Relaxed structures: In0.3125Ga0.6875As0.125Sb0.875/In0.25Al0.75As0.6875Sb0.3125 on GaSb(001)

Each layer is strained to the substrate's lattice, and an alloy is one quasirandom cell.

Bulk In0.25Al0.75As0.6875Sb0.3125, strained in its (001) plane (12 Al, 11 As, 4 In and 5 Sb atoms), relaxed in r2SCAN+rVV10:
32
Lattice="8.6394 0 0 0 8.6394 0 0 0 11.4217" pbc="T T T"
Al 4.404 4.226 0.756
Al 8.522 4.333 0.826
Al 4.3 0.087 0.866
In 0.017 8.626 0.919
Sb 2.171 4.318 2.219
As 6.437 4.3 2.23
As 2.282 0.013 2.304
As 6.359 0.018 2.296
Al 6.432 2.159 3.609
Al 6.41 6.48 3.582
Al 2.209 6.582 3.627
Al 2.197 2.066 3.654
As 8.637 2.123 4.824
As 0.003 6.512 4.801
As 4.311 2.138 5.011
As 4.296 6.497 4.99
In 0.123 4.315 6.293
Al 4.217 4.325 6.269
In 0.014 -0.001 6.388
Al 4.306 8.625 6.364
Sb 6.384 4.389 7.747
As 6.362 8.571 7.737
As 2.284 0.013 7.848
As 2.303 4.3 7.832
Al 2.231 6.471 9.139
Al 2.317 2.162 9.225
Al 6.428 6.602 9.183
In 6.348 2.059 9.275
Sb 0.003 6.431 10.621
Sb 0.09 2.215 10.695
As 4.228 2.125 10.841
Sb 4.327 6.512 10.776

A superlattice of the two layers (19 Al, 21 As, 15 Ga, 14 In and 27 Sb atoms), relaxed in r2SCAN:
96
Lattice="8.6394 0 0 0 8.6394 0 0 0 35.9286" pbc="T T T"
Ga 8.586 4.377 0.612
Ga 4.364 4.336 0.7
Ga 4.38 8.627 0.683
In 8.567 8.586 0.695
Sb 2.131 4.36 2.1
Sb 2.255 8.606 2.214
Sb 6.5 4.427 2.28
Sb 6.37 8.522 2.397
In 2.13 2.202 3.831
In 6.501 2.18 3.929
In 2.242 6.437 3.954
Ga 6.39 6.447 4.027
As 4.383 6.394 5.51
Sb 4.281 2.258 5.563
Sb 8.578 6.492 5.576
Sb 0.033 2.13 5.66
Ga 4.322 4.433 7.015
Ga 8.632 4.333 7.104
In 4.242 8.548 7.088
Ga 0.083 8.61 7.197
Sb 6.446 4.339 8.597
Sb 2.185 4.357 8.578
As 2.088 8.62 8.672
Sb 6.548 8.631 8.696
Ga 2.156 2.098 10.066
Ga 2.144 6.558 10.076
Ga 6.461 2.192 10.155
Ga 6.467 6.457 10.171
Sb 0.014 6.408 11.621
Sb 4.281 6.51 11.65
Sb 4.298 2.135 11.673
Sb 0.001 2.248 11.655
Ga 4.295 4.337 13.162
Ga 4.31 8.626 13.238
Ga 0.003 4.364 13.262
In 8.63 8.616 13.289
Sb 2.194 4.348 14.744
Sb 6.422 4.428 14.756
Sb 6.355 8.526 14.88
Sb 2.266 8.622 14.879
In 6.43 2.184 16.407
In 2.213 2.213 16.516
Ga 6.342 6.453 16.509
In 2.304 6.435 16.602
Sb 8.517 6.388 18.026
Sb 8.596 2.244 18.127
As 4.461 6.472 18.168
Sb 4.372 2.158 18.254
Al 4.463 4.437 19.616
Al 8.484 4.346 19.701
Al 4.377 8.514 19.656
In 8.601 8.606 19.714
Sb 2.182 4.351 21.021
As 2.289 8.593 21.045
As 6.441 4.343 21.14
As 6.361 8.605 21.172
Al 2.229 2.041 22.404
Al 6.414 2.147 22.442
Al 6.438 6.48 22.501
Al 2.195 6.583 22.473
As 0.022 2.113 23.614
As 0.025 6.509 23.698
As 4.297 2.126 23.84
As 4.284 6.497 23.849
In 0.132 4.282 25.142
Al 4.21 4.315 25.116
In 0.028 0.02 25.238
Al 4.301 8.624 25.217
Sb 6.382 4.376 26.6
As 6.366 8.577 26.586
As 2.288 0.019 26.706
As 2.307 4.288 26.692
Al 2.233 6.471 27.991
Al 6.426 6.604 28.038
In 6.345 2.05 28.15
Al 2.323 2.155 28.087
Sb 0.009 6.436 29.477
Sb 0.101 2.207 29.558
Sb 4.319 6.523 29.643
As 4.218 2.109 29.714
Al 4.399 4.22 31.025
Al 8.535 4.333 31.097
Al 4.283 0.089 31.196
In 0.043 8.625 31.217
Sb 2.18 4.313 32.51
As 6.439 4.294 32.466
As 6.375 0.026 32.58
As 2.269 0.023 32.688
Al 6.418 6.461 33.813
Al 6.456 2.181 33.874
Al 2.178 2.113 34.026
Al 2.212 6.541 33.964
As 8.592 6.412 35.084
As 8.584 2.231 35.212
As 4.372 2.17 35.293
As 4.362 6.475 35.259
